Relaxed structures: Mg4CBr4

Hydrostatic pressure was applied to Mg4CBr4. The atoms and the lattice relaxed at each pressure.

Mg4CBr4 (I4/mmm), unstable to distortion according to a learned potential, relaxed in r2SCAN (VASP):
{"group": "I4/mmm", "cell": {"a": 4.76, "c": 15.793}, "sites": [["Br", "4d", 0, 0.5, 0.25], ["Br", "4e", 0, 0, 0.102], ["C", "2b", 0, 0, 0.5], ["Mg", "4c", 0, 0.5, 0], ["Mg", "4e", 0, 0, 0.3551]]}

Mg4CBr4 (I4/mmm), unstable to distortion according to a learned potential, relaxed in PBE+D3 (SIESTA):
{"group": "I4/mmm", "cell": {"a": 4.763, "c": 15.803}, "sites": [["Br", "4d", 0, 0.5, 0.25], ["Br", "4e", 0, 0, 0.1033], ["C", "2b", 0, 0, 0.5], ["Mg", "4c", 0, 0.5, 0], ["Mg", "4e", 0, 0, 0.3549]]}

Mg4CBr4 (I4/mmm), at 1.5 GPa, relaxed in r2SCAN (VASP):
{"group": "I4/mmm", "cell": {"a": 4.722, "c": 15.652}, "sites": [["Br", "4d", 0, 0.5, 0.25], ["Br", "4e", 0, 0, 0.1024], ["C", "2b", 0, 0, 0.5], ["Mg", "4c", 0, 0.5, 0], ["Mg", "4e", 0, 0, 0.3548]]}

Mg4CBr4 (I4/mmm), at 1.5 GPa, relaxed in PBE (Quantum ESPRESSO):
{"group": "I4/mmm", "cell": {"a": 4.749, "c": 15.74}, "sites": [["Br", "4d", 0, 0.5, 0.25], ["Br", "4e", 0, 0, 0.1028], ["C", "2b", 0, 0, 0.5], ["Mg", "4c", 0, 0.5, 0], ["Mg", "4e", 0, 0, 0.3552]]}

Mg4CBr4 (I4/mmm), at 1.5 GPa, relaxed in PBE+D3 (SIESTA):
{"group": "I4/mmm", "cell": {"a": 4.722, "c": 15.663}, "sites": [["Br", "4d", 0, 0.5, 0.25], ["Br", "4e", 0, 0, 0.1037], ["C", "2b", 0, 0, 0.5], ["Mg", "4c", 0, 0.5, 0], ["Mg", "4e", 0, 0, 0.3547]]}

Mg4CBr4 (I4/mmm), at 3 GPa, relaxed in r2SCAN (VASP):
{"group": "I4/mmm", "cell": {"a": 4.688, "c": 15.525}, "sites": [["Br", "4d", 0, 0.5, 0.25], ["Br", "4e", 0, 0, 0.1027], ["C", "2b", 0, 0, 0.5], ["Mg", "4c", 0, 0.5, 0], ["Mg", "4e", 0, 0, 0.3545]]}

Mg4CBr4 (I4/mmm), at 3 GPa, relaxed in PBE (Quantum ESPRESSO):
{"group": "I4/mmm", "cell": {"a": 4.712, "c": 15.598}, "sites": [["Br", "4d", 0, 0.5, 0.25], ["Br", "4e", 0, 0, 0.1032], ["C", "2b", 0, 0, 0.5], ["Mg", "4c", 0, 0.5, 0], ["Mg", "4e", 0, 0, 0.3549]]}

Mg4CBr4 (I4/mmm), at 3 GPa, relaxed in PBE+D3 (SIESTA):
{"group": "I4/mmm", "cell": {"a": 4.686, "c": 15.535}, "sites": [["Br", "4d", 0, 0.5, 0.25], ["Br", "4e", 0, 0, 0.1041], ["C", "2b", 0, 0, 0.5], ["Mg", "4c", 0, 0.5, 0], ["Mg", "4e", 0, 0, 0.3545]]}

Mg4CBr4 (I4/mmm), at 6 GPa, relaxed in r2SCAN (VASP):
{"group": "I4/mmm", "cell": {"a": 4.629, "c": 15.301}, "sites": [["Br", "4d", 0, 0.5, 0.25], ["Br", "4e", 0, 0, 0.1032], ["C", "2b", 0, 0, 0.5], ["Mg", "4c", 0, 0.5, 0], ["Mg", "4e", 0, 0, 0.354]]}

Mg4CBr4 (I4/mmm), at 6 GPa, relaxed in PBE (Quantum ESPRESSO):
{"group": "I4/mmm", "cell": {"a": 4.65, "c": 15.352}, "sites": [["Br", "4d", 0, 0.5, 0.25], ["Br", "4e", 0, 0, 0.1039], ["C", "2b", 0, 0, 0.5], ["Mg", "4c", 0, 0.5, 0], ["Mg", "4e", 0, 0, 0.3543]]}

Mg4CBr4 (I4/mmm), at 6 GPa, relaxed in PBE+D3 (SIESTA):
{"group": "I4/mmm", "cell": {"a": 4.626, "c": 15.315}, "sites": [["Br", "4d", 0, 0.5, 0.25], ["Br", "4e", 0, 0, 0.1046], ["C", "2b", 0, 0, 0.5], ["Mg", "4c", 0, 0.5, 0], ["Mg", "4e", 0, 0, 0.3542]]}
